Relaxed crystal structures

Pt5Sn2 (P4/mmm), relaxed in r2SCAN:
{"group": "P4/mmm", "cell": {"a": 4.026, "c": 7.583}, "sites": [["Pt", "1a", 0, 0, 0], ["Pt", "4i", 0, 0.5, 0.2622], ["Sn", "1b", 0, 0, 0.5], ["Sn", "1c", 0.5, 0.5, 0]]}

Pd5Pb2 (P4/mmm), relaxed in r2SCAN:
{"group": "P4/mmm", "cell": {"a": 4.074, "c": 7.726}, "sites": [["Pd", "1a", 0, 0, 0], ["Pd", "4i", 0, 0.5, 0.2601], ["Pb", "1b", 0, 0, 0.5], ["Pb", "1c", 0.5, 0.5, 0]]}

Pt5Si2 (P4/mmm), relaxed in r2SCAN:
{"group": "P4/mmm", "cell": {"a": 3.901, "c": 6.876}, "sites": [["Pt", "1a", 0, 0, 0], ["Pt", "4i", 0, 0.5, 0.2848], ["Si", "1b", 0, 0, 0.5], ["Si", "1c", 0.5, 0.5, 0]]}

Pd5Sn2 (P4/mmm), relaxed in r2SCAN:
{"group": "P4/mmm", "cell": {"a": 4.059, "c": 7.35}, "sites": [["Pd", "1a", 0, 0, 0], ["Pd", "4i", 0, 0.5, 0.2645], ["Sn", "1b", 0, 0, 0.5], ["Sn", "1c", 0.5, 0.5, 0]]}

Pt5Ge2 (P4/mmm), relaxed in r2SCAN:
{"group": "P4/mmm", "cell": {"a": 3.94, "c": 7.109}, "sites": [["Pt", "1a", 0, 0, 0], ["Pt", "4i", 0, 0.5, 0.2794], ["Ge", "1b", 0, 0, 0.5], ["Ge", "1c", 0.5, 0.5, 0]]}

Pd5Ge2 (P4/mmm), relaxed in r2SCAN:
{"group": "P4/mmm", "cell": {"a": 3.957, "c": 6.884}, "sites": [["Pd", "1a", 0, 0, 0], ["Pd", "4i", 0, 0.5, 0.2792], ["Ge", "1b", 0, 0, 0.5], ["Ge", "1c", 0.5, 0.5, 0]]}
